Relaxed structures: Pm-3m K3AuO(110) on Fd-3m Si(110)

1 cell of K3AuO(110) on 2 of Si(110), with [001] along [001]; the film is strained by +4.7% and +4.7% in the plane and −3.1% along its normal. The learned potential PET-MAD placed the film on the substrate, for up to three pairs of terminations. DFT then relaxed up to 6 Å on each side of the interface, with the rest of the substrate held and the rest of the film rigid, and the same atoms of each slab alone.

The interface (6 Au, 4 H, 18 K, 6 O and 48 Si atoms), relaxed in r2SCAN+rVV10:
82
Lattice="0 5.431 0 -7.6806 0 0 0 0 57.6" pbc="T T F"
H -7.673 2.223 7.06
H -3.832 2.223 7.06
H -5.749 4.58 7.06
H -1.909 4.58 7.06
Si -5.753 0.02 8.275
Si -1.913 0.02 8.275
Si -7.672 1.355 8.276
Si -3.832 1.355 8.276
Si -7.675 2.723 10.176
Si -3.835 2.723 10.176
Si -5.754 4.077 10.174
Si -1.914 4.077 10.174
Si -5.758 0.004 12.09
Si -1.918 0.004 12.09
Si -7.677 1.359 12.088
Si -3.836 1.359 12.088
Si -3.84 2.716 14.003
Si 0 2.716 14.003
Si -5.76 4.073 14.003
Si -1.92 4.073 14.003
Si -5.76 0 15.923
Si -1.92 0 15.923
Si -3.84 1.358 15.923
Si 0 1.358 15.923
Si -3.84 2.716 17.843
Si 0 2.716 17.843
Si -5.76 4.073 17.843
Si -1.92 4.073 17.843
Si -5.76 0 19.763
Si -1.92 0 19.763
Si -3.84 1.358 19.763
Si 0 1.358 19.763
Si -3.84 2.716 21.683
Si 0 2.716 21.683
Si -5.76 4.073 21.683
Si -1.92 4.073 21.683
Si -5.76 0 23.604
Si -1.92 0 23.604
Si -3.84 1.358 23.604
Si 0 1.358 23.604
Si -3.858 2.697 25.541
Si -0.007 2.735 25.545
Si -5.743 4.081 25.533
Si -1.962 4.069 25.516
Si -0.017 1.162 27.345
Si -2.02 5.419 27.435
Si -3.867 1.43 27.54
Si -5.705 5.404 27.484
Si -0.025 3.154 28.431
Si -5.851 4.057 29.418
Si -1.904 4.111 29.37
Si -3.866 2.716 29.547
K -1.116 1.465 30.726
O -3.744 2.049 31.044
Au -7.464 4.352 31.327
K -3.983 5.014 31.752
K -6.048 2.01 33.039
K -2.124 2.502 33.491
K -7.663 4.856 34.911
O -0.115 2.119 34.955
Au -3.952 4.995 35.058
K -5.86 2.123 36.776
K -2.02 2.123 36.776
O -3.94 2.123 38.552
K -3.94 4.839 38.552
Au -0.1 4.839 38.552
K -5.86 2.123 40.328
K -2.02 2.123 40.328
O -0.1 2.123 42.103
Au -3.94 4.839 42.103
K -0.1 4.839 42.103
K -5.86 2.123 43.879
K -2.02 2.123 43.879
O -3.94 2.123 45.654
K -3.94 4.839 45.654
Au -0.1 4.839 45.654
K -6.062 2.122 47.181
K -2.246 2.127 47.702
O -0.041 2.125 49.147
Au -4.272 4.849 49.103
K -0.384 4.845 49.15
K -5.764 2.123 50.578

The strained slab of Pm-3m K3AuO(110) alone (6 Au, 18 K and 6 O atoms), relaxed in r2SCAN+rVV10:
30
Lattice="0 5.431 0 -7.6806 0 0 0 0 33.6" pbc="T T F"
K -1.977 2.102 6.583
O -3.927 2.104 7.996
K -4.274 4.821 8.013
Au -0.539 4.819 8.073
K -6.178 2.102 9.384
K -2.32 2.111 9.978
O -0.144 2.104 11.452
Au -4.055 4.823 11.531
K -0.119 4.819 11.499
K -5.903 2.099 13.251
K -2.062 2.099 13.251
O -3.982 2.099 15.026
K -3.982 4.815 15.026
Au -0.142 4.815 15.026
K -5.903 2.099 16.802
K -2.062 2.099 16.802
O -0.142 2.099 18.577
Au -3.982 4.815 18.577
K -0.142 4.815 18.577
K -5.903 2.099 20.353
K -2.062 2.099 20.353
O -3.982 2.099 22.128
K -3.982 4.815 22.128
Au -0.142 4.815 22.128
K -6.104 2.098 23.656
K -2.288 2.103 24.176
O -0.083 2.101 25.621
Au -4.314 4.825 25.577
K -0.426 4.821 25.624
K -5.807 2.099 27.052
